Relaxed structures from a DFT study of interstitial H near the interface of amorphous Al2O3 on amorphous InGa3Zn2O8

They can include metastable forms and reference structures, such as a clean host or a free molecule. Learned potentials proposed many of the starting structures, and made any amorphous part.

A periodic cell (Al52Ga30HIn10O158Zn20, charge -1), relaxed in r2SCAN:
271
Lattice="11 0 0 0 11 0 0 0 25.3497" pbc="T T T"
Ga 8.362 3.883 0.224
O 7.877 9.358 0.241
O 0.285 9.897 0.29
In 2.508 3.898 0.425
Zn 7.602 0.318 0.711
Zn 3.6 0.688 0.692
O 5.644 7.184 0.785
Ga 5.544 5.219 0.943
Ga 9.594 9.075 0.943
Ga 3.413 7.33 1.009
O 8.95 5.446 1.144
O 3.687 5.464 1.15
O 5.781 3.172 1.2
O 1.506 7.721 1.207
In 10.979 6.176 1.256
O 8.982 2.797 1.599
O 2.981 2.3 1.682
Zn 10.931 2.853 1.716
O 3.292 10.109 1.725
O 0.364 0.97 1.784
Zn 1.441 9.73 1.914
O 9.008 10.547 2.139
O 6.295 0.33 2.158
O 0.775 4.46 2.336
O 9.884 7.785 2.347
Ga 6.057 2.07 2.602
O 6.027 5.481 2.779
Zn 8.315 6.396 2.755
O 3.932 7.827 2.76
O 7.28 7.995 3.098
Ga 10.297 0.362 3.201
Ga 5.636 7.275 3.243
Zn 8.708 3.65 3.269
Ga 3.857 9.864 3.443
Ga 2.831 2.007 3.462
In 7.316 10.01 3.47
O 0.406 9.829 3.629
O 7.303 2.416 3.923
O 4.668 2.508 3.851
Zn 4.796 4.538 3.873
O 1.003 6.727 3.872
Ga 10.75 8.062 3.971
O 2.86 0.339 4.126
Ga 1.29 4.825 4.077
O 10.037 1.88 4.288
O 8.751 5.228 4.269
Zn 2.851 7.138 4.335
O 5.441 9.805 4.367
O 1.765 2.954 4.576
O 3.143 5.202 4.633
O 8.736 10.68 4.899
O 2.998 8.922 5.038
O 5.184 7.241 5.094
Ga 8.344 1.52 5.218
Zn 1.642 10.339 5.18
Ga 5.529 2.415 5.545
O 5.948 4.231 5.581
O 10.095 7.994 5.65
O 0.566 4.729 5.832
Zn 10.719 2.949 5.892
Ga 4.697 8.887 5.942
O 6.7 1.119 6.1
In 7.84 5.012 6.17
Zn 4.859 5.844 6.306
O 8.774 2.895 6.481
In 2.467 3.83 6.509
O 4.073 2.412 6.694
Zn 10.824 6.353 6.66
In 9.193 9.574 6.689
O 0.635 10.28 6.761
O 4.622 10.479 6.973
O 7.151 9.148 7.167
O 9.216 5.755 7.435
Ga 6.406 10.813 7.448
O 0.984 2.493 7.463
O 3.709 5.067 7.636
O 6.336 6.029 7.579
O 1.411 7.074 7.565
O 4.279 8.092 7.73
Zn 1.445 0.611 7.896
Ga 0.93 8.767 7.903
O 8.797 0.291 8.023
Ga 4.457 1.934 8.417
In 8.058 2.31 8.471
O 10.161 8.882 8.48
Zn 3.038 6.703 8.608
Ga 3.92 9.818 8.636
O 6.155 1.244 8.675
In 6.226 7.825 8.726
O 3.195 0.726 8.88
Ga 5.447 4.847 8.876
O 7.135 4.069 9.09
O 2.118 9.51 9.055
Zn 8.796 5.232 9.232
Ga 0.422 2.818 9.255
O 9.689 3.304 9.492
O 5.608 9.772 9.531
O 4.487 3.323 9.615
Ga 9.568 0.049 9.731
O 0.282 0.89 9.661
O 1.638 4.124 9.758
O 4.729 6.304 9.83
O 7.808 7.178 9.917
Ga 9.481 7.961 9.923
O 10.242 6.325 10.135
Zn 2.163 0.092 10.504
Zn 6.325 0.358 10.532
O 8.225 1.183 10.503
Ga 3.059 3.414 10.763
O 2.333 7.049 10.95
O 9.353 9.605 10.866
In 0.809 5.582 11.184
O 2.291 1.874 11.363
O 3.263 9.821 11.451
In 9.199 2.714 11.625
Zn 7.637 6.335 11.742
Ga 4.144 6.42 11.653
O 5.359 1.131 12.015
O 10.975 3.763 11.957
O 3.474 4.664 12.048
O 8.201 4.546 12.139
O 5.846 6.87 12.239
H 10.546 7.889 12.184
Ga 2.364 8.468 12.255
Ga 9.537 8.989 12.677
O 10.383 1.22 12.793
Ga 1.208 1.573 12.834
Zn 4.14 10.812 12.884
O 8.06 7.936 12.957
O 3.615 7.477 13.208
O 0.723 5.791 13.332
Ga 6.184 1.983 13.368
Ga 6.304 8.208 13.442
O 2.229 0.197 13.5
O 8.044 2.172 13.58
O 5.998 3.767 13.687
Al 0.113 4.176 13.683
O 1.202 8.728 13.669
O 5.958 10.029 13.733
Al 7.856 4.149 13.825
Zn 4.1 4.2 13.775
O 1.299 2.919 14.056
O 9.582 10.05 14.199
Al 0.811 7.161 14.403
Ga 9.431 0.998 14.475
O 9.581 4.098 14.571
O 7.489 5.614 14.814
Al 3.728 7.457 15.023
Al 1.866 10.288 14.986
O 5.488 1.414 15.065
O 4.198 5.647 15.135
O 5.736 7.58 15.138
O 10.262 7.301 15.203
O 3.343 9.278 15.202
Al 6.339 10.852 15.277
O 3.282 3.371 15.52
O 2.088 6.725 15.482
Al 5.887 5.751 15.668
Al 9.859 9.027 15.656
O 7.992 0.332 15.8
O 10.51 1.893 15.821
Al 1.438 2.429 15.821
Al 8.752 6.505 15.756
O 2.162 0.814 16.031
Al 2.553 5.043 15.957
O 0.845 4.228 16.15
O 8.269 8.258 16.092
O 0.49 9.683 16.079
Al 4.788 2.685 16.183
Al 9.902 3.581 16.369
O 5.85 4.09 16.534
O 5.714 9.814 16.534
Al 6.592 8.229 16.74
Al 4.039 9.382 16.819
O 8.17 2.834 16.898
O 9.04 5.173 16.933
O 4.102 7.647 17.062
O 6.756 6.382 17.181
Al 8.036 1.161 17.402
Al 7.399 4.359 17.374
O 4.338 1.861 17.636
O 2.71 5.24 17.695
O 1.588 2.485 17.808
Al 1.068 9.593 17.808
O 2.866 10.147 17.753
Al 2.678 0.959 17.91
O 10.355 3.436 18.232
Al 2.907 6.947 18.164
O 1.45 7.916 18.215
O 6.61 0.615 18.311
Al 1.231 4.303 18.275
O 10.301 9.089 18.369
O 9.404 0.783 18.472
O 6.915 8.55 18.465
Al 10.971 1.783 18.591
O 0.189 5.709 18.624
O 0.92 0.192 18.65
Al 7.324 6.844 18.926
Al 9.541 5.033 18.989
Al 10.817 7.425 19.01
O 7.588 4.731 19.092
O 9.055 6.828 19.124
Al 5.176 1.539 19.201
Al 6.455 10.08 19.38
Al 9.519 10.257 19.429
O 3.453 0.92 19.689
O 4.813 9.349 19.684
O 3.52 6.812 19.802
O 5.999 2.909 20.117
O 1.942 4.227 20.067
O 6.03 6.431 20.071
O 0.515 1.889 20.306
O 8.006 10.056 20.271
Al 1.039 0.141 20.526
Al 6.215 4.694 20.508
O 5.796 0.467 20.616
O 2.152 9.722 20.634
O 9.858 4.674 20.715
O 0.263 7.462 20.731
Al 4.977 7.815 20.652
Al 3.826 10.452 20.686
Al 3 5.475 20.807
O 10.465 10.388 20.876
Al 1.391 3.026 21.253
O 4.444 4.612 21.395
Al 6.625 1.826 21.463
Al 0.134 5.791 21.573
Al 1.803 8.123 21.564
O 6.322 8.514 21.677
O 3.67 8.189 21.911
Al 7.672 9.528 21.928
O 8.306 2.327 21.971
O 7.249 4.875 22.03
O 1.896 6.223 21.958
Al 8.924 4.184 22.155
O 1.101 0.39 22.328
O 2.774 2.438 22.262
O 0.522 3.977 22.422
O 4.001 10.913 22.496
Al 4.204 3.401 22.666
Al 10.7 10.174 22.65
O 5.696 2.463 22.842
O 9.87 6.007 22.814
O 9.17 9.036 22.761
O 7.177 0.066 22.88
Al 2.579 0.821 23.068
O 0.892 8.813 23.069
Al 6.646 5.764 23.449
Al 8.503 1.336 23.46
O 5.067 6.372 23.507
Al 4.294 7.904 23.502
Al 5.454 10.786 23.546
Al 9.325 7.453 23.577
O 10.009 0.473 23.914
O 9.313 3.734 23.938
Al 0.075 3.97 24.084
O 7.652 7.094 24.068
O 5.453 9.133 24.189
O 4.099 3.493 24.429
O 2.156 0.57 24.726
O 2.96 8.017 24.655
Al 5.753 2.592 24.764
O 6.696 4.564 24.824
Al 1.13 8.386 24.805
O 5.152 0.871 24.898
O 7.572 1.907 24.867
O 0.965 5.169 25.009
O 10.339 7.696 25.019
O 0.549 2.603 25.107
Al 6.659 8.186 25.095
Al 0.443 0.758 25.253

A periodic cell (Al52Ga30HIn10O158Zn20, charge -1), relaxed in r2SCAN:
271
Lattice="11 0 0 0 11 0 0 0 25.3497" pbc="T T T"
Ga 8.362 3.912 0.249
O 7.871 9.385 0.23
O 0.27 9.912 0.283
In 2.491 3.907 0.473
Zn 7.602 0.34 0.732
Zn 3.588 0.691 0.697
O 5.616 7.204 0.773
Ga 9.583 9.081 0.945
Ga 5.527 5.231 0.966
Ga 3.406 7.353 1.011
O 5.771 3.179 1.217
O 3.673 5.484 1.155
O 8.961 5.461 1.176
O 1.495 7.739 1.202
In 10.992 6.182 1.288
O 8.977 2.814 1.616
O 2.982 2.292 1.702
Zn 10.921 2.853 1.735
O 3.297 10.095 1.71
O 0.357 0.971 1.776
Zn 1.439 9.748 1.903
O 8.998 10.551 2.146
O 6.286 0.332 2.169
O 0.82 4.436 2.339
O 9.875 7.792 2.342
Ga 6.05 2.073 2.62
O 6.015 5.491 2.789
Zn 8.316 6.392 2.806
O 3.918 7.827 2.772
O 7.269 8 3.073
Ga 10.297 0.362 3.199
Zn 8.707 3.656 3.301
Ga 5.626 7.283 3.259
Ga 3.857 9.842 3.436
Ga 2.844 2.008 3.489
In 7.306 10.009 3.485
O 0.405 9.827 3.614
O 0.978 6.692 3.843
O 7.31 2.408 3.925
O 4.674 2.51 3.875
Zn 4.808 4.549 3.919
Ga 10.755 8.059 3.959
O 2.869 0.323 4.111
Ga 1.317 4.78 4.103
O 10.047 1.867 4.288
O 8.73 5.221 4.322
Zn 2.819 7.122 4.344
O 5.431 9.781 4.378
O 1.792 2.932 4.626
O 3.144 5.205 4.664
O 8.72 10.667 4.921
O 2.977 8.905 5.04
O 5.179 7.229 5.097
Ga 8.345 1.509 5.211
Zn 1.639 10.344 5.157
Ga 5.511 2.421 5.582
O 5.948 4.223 5.606
O 10.084 7.986 5.626
O 0.567 4.697 5.842
Zn 10.718 2.92 5.945
Ga 4.664 8.845 5.957
O 6.692 1.117 6.112
In 7.842 4.97 6.259
Zn 4.857 5.86 6.335
O 8.785 2.841 6.491
In 2.441 3.838 6.635
Zn 10.814 6.337 6.609
O 4.067 2.408 6.742
In 9.195 9.547 6.708
O 0.615 10.272 6.726
O 4.603 10.432 6.983
O 7.154 9.132 7.181
O 1.455 7.034 7.42
Ga 6.381 10.776 7.402
O 0.947 2.492 7.528
O 9.258 5.746 7.476
O 6.369 6.048 7.562
O 3.758 5.078 7.695
Zn 1.43 0.631 7.818
O 4.287 8.034 7.751
Ga 0.953 8.715 7.787
O 8.876 0.201 8.102
Ga 4.482 1.866 8.444
O 10.2 8.741 8.431
In 8.082 2.194 8.48
O 6.172 1.13 8.703
Zn 2.987 6.682 8.668
Ga 3.916 9.758 8.656
Ga 5.487 4.811 8.846
In 6.262 7.793 8.756
O 3.171 0.682 8.852
O 7.168 4.01 8.892
O 2.112 9.414 8.98
Zn 8.859 5.125 9.241
Ga 0.45 2.8 9.422
O 9.647 3.242 9.461
O 4.624 3.253 9.638
O 1.88 4.092 9.572
O 5.566 9.676 9.602
O 0.313 0.796 9.655
Ga 9.621 10.955 9.824
O 4.954 6.269 9.902
O 7.901 7.175 9.91
Ga 9.62 7.819 9.896
O 10.293 6.18 10.317
Zn 1.983 0.026 10.365
Zn 6.347 0.232 10.572
O 8.256 1.051 10.575
Ga 3.167 3.332 10.742
O 2.371 6.908 10.675
O 9.772 9.431 10.931
In 0.971 5.311 11.137
O 0.402 3.094 11.335
O 3.088 9.832 11.352
O 2.636 1.725 11.488
In 9.266 2.673 11.659
Zn 7.732 6.328 11.707
Ga 4.319 6.422 11.658
Ga 2.238 8.352 11.897
O 3.489 4.684 11.996
O 5.395 0.995 12.074
O 8.169 4.507 12.125
O 5.985 6.979 12.335
Zn 3.686 0.242 12.552
Ga 1.046 1.651 12.629
O 10.288 0.962 12.738
Ga 9.809 9.11 12.776
O 8.45 7.839 12.924
O 0.609 8.3 12.89
O 3.46 7.484 13.011
H 10.072 3.302 13.166
O 0.577 5.524 13.193
Ga 6.205 1.876 13.418
O 1.925 0.126 13.456
Ga 6.688 8.231 13.531
O 5.937 3.677 13.647
O 8.03 2.202 13.713
Zn 4.072 4.161 13.729
Al 7.76 4.152 13.814
O 6.571 10.029 13.799
O 1.337 2.853 13.958
Al 0.059 4.105 14.12
Al 0.706 6.998 14.124
O 9.654 10.009 14.373
Ga 9.429 0.969 14.486
O 7.344 5.637 14.787
Al 3.704 7.531 14.825
O 9.426 4.497 14.859
O 4.162 5.713 15.019
O 5.506 1.366 15.125
O 5.726 7.641 15.106
O 3.332 9.346 15.076
Al 1.946 10.497 15.082
O 2.046 6.807 15.201
O 10.347 7.237 15.187
Al 6.471 10.846 15.322
O 3.283 3.427 15.501
Al 8.862 6.283 15.586
O 10.452 2.081 15.744
Al 5.803 5.829 15.68
Al 1.51 2.551 15.753
O 0.864 4.344 15.831
Al 2.544 5.166 15.844
Al 9.93 8.919 15.79
O 8.07 0.381 15.91
O 2.224 0.958 16.035
O 0.619 9.665 16.022
O 8.316 8.086 16.072
Al 4.787 2.701 16.16
Al 9.677 3.596 16.492
O 5.774 4.144 16.519
O 5.747 9.8 16.524
Al 6.653 8.212 16.722
Al 4.061 9.385 16.712
O 8.046 2.903 17.03
O 3.994 7.664 16.965
O 8.918 5.24 17.092
O 6.589 6.392 17.262
Al 8.007 1.212 17.474
Al 7.253 4.476 17.451
O 2.6 5.329 17.599
O 2.907 10.211 17.645
O 4.337 1.94 17.652
O 1.576 2.606 17.75
Al 1.128 9.639 17.762
Al 2.704 1.035 17.902
Al 2.885 7.002 18.149
O 10.36 3.496 18.215
O 1.434 7.978 18.24
O 10.267 9.143 18.222
O 6.58 0.639 18.339
Al 1.232 4.375 18.35
O 9.426 0.854 18.482
O 6.935 8.588 18.456
O 0.958 0.25 18.588
Al 10.991 1.842 18.565
O 0.149 5.767 18.607
Al 9.484 5.119 18.995
Al 7.288 6.889 18.967
Al 10.788 7.484 18.999
Al 5.17 1.585 19.213
O 7.522 4.808 19.169
O 9.027 6.909 19.198
Al 6.439 10.093 19.381
Al 9.518 10.291 19.379
O 3.431 0.966 19.677
O 4.789 9.377 19.661
O 3.507 6.827 19.775
O 5.986 2.939 20.146
O 1.943 4.276 20.074
O 6.009 6.492 20.141
O 8.014 10.127 20.25
O 0.548 1.933 20.267
Al 1.067 0.179 20.491
O 5.751 0.492 20.63
Al 6.192 4.739 20.559
O 2.175 9.764 20.613
O 9.851 4.708 20.702
O 0.256 7.518 20.713
Al 4.959 7.87 20.661
Al 3.853 10.511 20.683
Al 2.998 5.528 20.83
O 10.501 10.388 20.808
Al 1.385 3.061 21.265
O 4.423 4.642 21.416
Al 6.612 1.845 21.49
Al 0.107 5.846 21.564
Al 1.794 8.173 21.556
O 6.298 8.628 21.649
O 3.655 8.2 21.911
Al 7.674 9.596 21.91
O 8.299 2.365 21.977
O 1.866 6.266 21.954
O 7.241 4.902 22.063
Al 8.922 4.229 22.163
O 1.091 0.436 22.291
O 2.765 2.474 22.269
O 0.496 4.005 22.422
O 3.986 10.941 22.5
Al 10.698 10.211 22.614
Al 4.192 3.434 22.697
O 9.166 9.078 22.733
O 9.837 6.051 22.791
O 7.165 0.123 22.864
O 5.684 2.497 22.862
Al 2.563 0.847 23.066
O 0.887 8.858 23.055
Al 8.503 1.383 23.469
Al 6.639 5.787 23.48
O 5.061 6.397 23.487
Al 4.277 7.921 23.509
Al 5.444 10.806 23.546
Al 9.306 7.496 23.57
O 10.008 0.502 23.888
O 9.306 3.77 23.951
Al 0.073 3.982 24.096
O 7.638 7.133 24.069
O 5.441 9.153 24.184
O 4.083 3.511 24.457
O 2.94 8.03 24.649
O 2.142 0.579 24.718
Al 5.74 2.604 24.787
Al 1.111 8.404 24.798
O 5.143 0.884 24.902
O 7.567 1.928 24.88
O 6.691 4.595 24.856
O 0.956 5.181 25.021
O 10.33 7.713 25.005
O 0.539 2.611 25.111
Al 6.644 8.216 25.106
Al 0.432 0.768 25.252

A periodic cell (Al52Ga30HIn10O158Zn20, charge +1), relaxed in r2SCAN:
271
Lattice="11 0 0 0 11 0 0 0 25.3497" pbc="T T T"
Ga 8.345 3.905 0.215
O 7.853 9.378 0.234
O 0.271 9.906 0.291
In 2.495 3.909 0.436
Zn 7.557 0.325 0.708
Zn 3.573 0.7 0.684
O 5.6 7.206 0.747
Ga 5.53 5.234 0.94
Ga 9.576 9.093 0.934
Ga 3.426 7.346 0.991
O 5.773 3.196 1.193
O 3.675 5.475 1.159
O 8.938 5.464 1.153
In 10.973 6.192 1.247
O 1.506 7.73 1.198
O 8.968 2.828 1.598
O 2.972 2.306 1.691
Zn 10.918 2.867 1.708
O 3.286 10.134 1.748
O 0.363 0.987 1.763
Zn 1.442 9.707 1.903
O 8.996 10.557 2.14
O 6.287 0.363 2.193
O 0.767 4.473 2.342
O 9.883 7.808 2.349
Ga 6.062 2.112 2.604
Zn 8.311 6.447 2.744
O 6.033 5.512 2.771
O 3.933 7.842 2.763
O 7.264 8.028 3.083
Ga 10.312 0.366 3.166
Zn 8.679 3.759 3.219
Ga 5.632 7.297 3.261
Ga 2.839 2.018 3.472
Ga 3.869 9.894 3.457
In 7.314 10.034 3.484
O 0.411 9.84 3.635
O 7.313 2.499 3.917
O 4.671 2.567 3.853
Zn 4.798 4.599 3.881
O 0.979 6.735 3.892
Ga 10.737 8.08 3.979
Ga 1.284 4.836 4.081
O 2.884 0.36 4.174
O 10.079 1.867 4.269
O 8.778 5.296 4.28
Zn 2.833 7.141 4.294
O 5.44 9.799 4.408
O 1.773 2.966 4.595
O 3.139 5.218 4.66
O 8.722 10.699 4.923
O 2.982 8.907 5.041
O 5.201 7.231 5.119
Ga 8.39 1.567 5.159
Zn 1.635 10.326 5.172
Ga 5.566 2.5 5.519
O 5.984 4.303 5.603
O 10.139 8.045 5.694
Zn 10.801 2.928 5.833
O 0.597 4.747 5.858
Ga 4.644 8.841 5.947
O 6.723 1.171 6.029
In 7.911 5.038 6.188
O 8.825 2.927 6.449
Zn 4.917 5.879 6.389
In 2.53 3.88 6.502
Zn 10.875 6.386 6.649
O 4.137 2.441 6.715
In 9.276 9.636 6.718
O 0.75 10.264 6.839
O 4.613 10.435 6.989
O 7.247 9.233 7.288
Ga 6.391 10.838 7.252
O 1.05 2.491 7.434
O 9.274 5.807 7.481
O 6.43 6.05 7.641
O 3.756 5.085 7.714
O 1.387 7.089 7.679
Zn 1.61 0.652 7.832
O 4.324 8.056 7.771
O 9.117 0.374 7.972
Ga 0.985 8.796 8.018
Ga 4.558 1.921 8.415
In 8.17 2.25 8.417
O 6.25 1.163 8.609
Zn 3.05 6.692 8.702
O 10.206 9.011 8.667
Ga 3.983 9.773 8.677
In 6.312 7.851 8.776
O 3.283 0.72 8.895
Ga 5.555 4.828 8.905
O 7.243 4.019 9.083
Ga 0.468 2.752 9.204
Zn 8.939 5.17 9.229
O 2.211 9.456 9.195
O 9.759 3.277 9.513
O 4.599 3.282 9.648
O 0.458 0.894 9.718
O 5.541 9.672 9.735
Ga 9.816 10.917 9.679
O 1.697 3.979 9.829
O 4.932 6.28 9.905
O 7.897 7.462 10.085
Ga 9.648 8.007 10.156
Zn 6.509 0.268 10.418
O 8.371 1.004 10.424
O 10.223 6.289 10.371
Zn 2.26 0.12 10.518
Ga 3.17 3.307 10.796
O 2.397 6.874 10.777
O 10.03 9.617 11.125
In 0.859 5.377 11.204
O 2.49 1.787 11.549
In 9.126 2.63 11.592
Zn 7.698 6.252 11.618
O 3.171 9.851 11.64
Ga 4.273 6.329 11.666
O 5.532 1 11.934
O 3.49 4.627 12.046
Ga 2.33 8.301 12.013
O -0.001 3.47 12.073
O 8.183 4.471 12.108
O 5.959 6.771 12.339
Zn 4.678 10.367 12.558
O 10.222 1.014 12.712
Ga 1.019 1.682 12.668
Ga 10.745 10.064 12.832
O 0.736 8.358 12.992
O 3.58 7.456 13.088
O 8.248 7.715 13.124
H 8.761 8.528 13.215
Ga 6.152 1.932 13.339
O 0.629 5.639 13.264
Ga 6.475 8.044 13.547
O 1.336 10.913 13.453
O 8.01 2.134 13.585
O 5.948 3.712 13.635
O 6.17 9.902 13.726
Zn 4.053 4.14 13.789
Al 7.79 4.124 13.803
Al 0.119 4.072 13.871
O 1.333 2.777 14.037
Al 0.654 7.071 14.232
O 9.589 10.033 14.306
Ga 9.32 0.989 14.569
O 9.479 4.065 14.569
O 7.401 5.594 14.797
Al 3.66 7.47 14.922
O 5.438 1.361 15.026
O 4.126 5.665 15.08
O 5.675 7.565 15.149
O 3.274 9.331 15.057
Al 1.868 10.456 15.079
O 10.248 7.274 15.232
O 2.002 6.785 15.279
Al 6.331 10.827 15.276
O 3.241 3.405 15.521
Al 5.802 5.741 15.678
Al 8.71 6.477 15.692
O 7.945 0.336 15.84
O 10.466 1.904 15.813
Al 1.45 2.486 15.799
O 0.757 4.279 15.827
Al 9.864 8.984 15.773
Al 2.461 5.109 15.864
O 2.246 0.914 15.967
O 0.554 9.643 16.022
O 8.216 8.222 16.065
Al 4.743 2.667 16.158
Al 9.798 3.576 16.363
O 5.794 4.078 16.501
O 5.666 9.784 16.493
Al 3.984 9.38 16.718
Al 6.558 8.21 16.754
O 8.105 2.84 16.918
O 8.97 5.18 16.911
O 3.958 7.653 16.956
O 6.656 6.365 17.196
Al 7.97 1.174 17.442
Al 7.328 4.38 17.373
O 4.317 1.878 17.632
O 2.568 5.282 17.604
O 2.832 10.183 17.645
O 1.559 2.554 17.731
Al 1.063 9.608 17.776
Al 2.675 0.997 17.911
Al 2.843 6.962 18.142
O 10.346 3.469 18.18
O 1.399 7.943 18.218
O 10.232 9.117 18.22
O 6.552 0.595 18.311
Al 1.216 4.325 18.376
O 9.379 0.81 18.451
Al 10.935 1.805 18.546
O 6.871 8.54 18.465
O 0.908 0.227 18.576
O 0.148 5.724 18.613
Al 7.277 6.832 18.938
Al 9.493 5.055 18.977
Al 10.767 7.442 18.985
O 7.554 4.75 19.087
O 9.016 6.852 19.095
Al 5.151 1.54 19.206
Al 6.404 10.057 19.405
Al 9.49 10.267 19.378
O 4.741 9.348 19.629
O 3.407 0.929 19.667
O 3.496 6.788 19.751
O 5.987 2.896 20.121
O 1.943 4.23 20.07
O 5.992 6.427 20.087
O 0.514 1.919 20.244
O 7.991 10.095 20.237
Al 1.03 0.166 20.483
Al 6.179 4.686 20.53
O 5.735 0.453 20.612
Al 4.939 7.827 20.619
O 2.126 9.739 20.593
O 9.831 4.689 20.693
O 0.214 7.495 20.701
Al 3.808 10.46 20.678
Al 2.988 5.494 20.82
O 10.467 10.38 20.806
Al 1.365 3.025 21.261
O 4.417 4.607 21.394
Al 6.609 1.798 21.478
Al 1.762 8.151 21.542
Al 0.09 5.821 21.558
O 6.293 8.588 21.579
O 1.851 6.252 21.925
O 3.637 8.194 21.874
Al 7.655 9.565 21.9
O 8.291 2.342 21.96
O 7.228 4.879 22.028
Al 8.903 4.193 22.146
O 1.069 0.427 22.279
O 2.749 2.449 22.259
O 0.487 3.992 22.404
O 3.965 10.919 22.486
Al 10.676 10.198 22.61
Al 4.183 3.402 22.673
O 9.148 9.063 22.729
O 7.149 0.109 22.839
O 5.671 2.457 22.842
O 9.833 6.029 22.795
O 0.87 8.844 23.047
Al 2.544 0.827 23.053
Al 6.626 5.782 23.44
O 5.048 6.396 23.45
Al 8.499 1.37 23.46
Al 4.265 7.921 23.474
Al 5.426 10.81 23.53
Al 9.301 7.481 23.562
O 9.999 0.486 23.89
O 9.298 3.741 23.931
O 7.626 7.126 24.043
Al 0.064 3.976 24.077
O 5.443 9.147 24.138
O 4.082 3.499 24.434
O 2.942 8.037 24.637
O 2.135 0.562 24.709
Al 5.735 2.596 24.766
O 6.683 4.594 24.82
Al 1.113 8.405 24.789
O 5.143 0.87 24.906
O 7.555 1.919 24.866
O 0.95 5.176 25.004
O 10.321 7.713 25.004
O 0.541 2.61 25.096
Al 6.633 8.211 25.075
Al 0.428 0.764 25.244
